Relaxed structures from a DFT study of gaseous ReF4; name: rhenium tetrafluoride

They can include metastable forms and fragments. An ion may have rearranged or come apart. Learned potentials proposed many of the starting structures.

The neutral form of ReF4 (4 F and 1 Re atoms, quartet), relaxed in ωB97X-D3(BJ):
5
pbc="F F F"
Re 0.001 0.001 0
F 1.497 -1.094 -0.094
F 0.334 0.607 -1.723
F -1.497 1.093 0.094
F -0.334 -0.607 1.722

The cation of ReF4 (4 F and 1 Re atoms, charge +1, triplet), relaxed in ωB97X-D3(BJ):
5
pbc="F F F"
Re -0.002 0 0
F 1.449 0.8 0.691
F 0.318 -0.418 -1.716
F -1.407 1.112 0.098
F -0.358 -1.495 0.927

The anion of ReF4 (4 F and 1 Re atoms, charge -1, triplet), relaxed in ωB97X-D3(BJ):
5
pbc="F F F"
Re 0 0 0
F 1.54 -1.103 -0.087
F 0.296 0.559 -1.788
F -1.543 1.099 0.085
F -0.293 -0.555 1.79
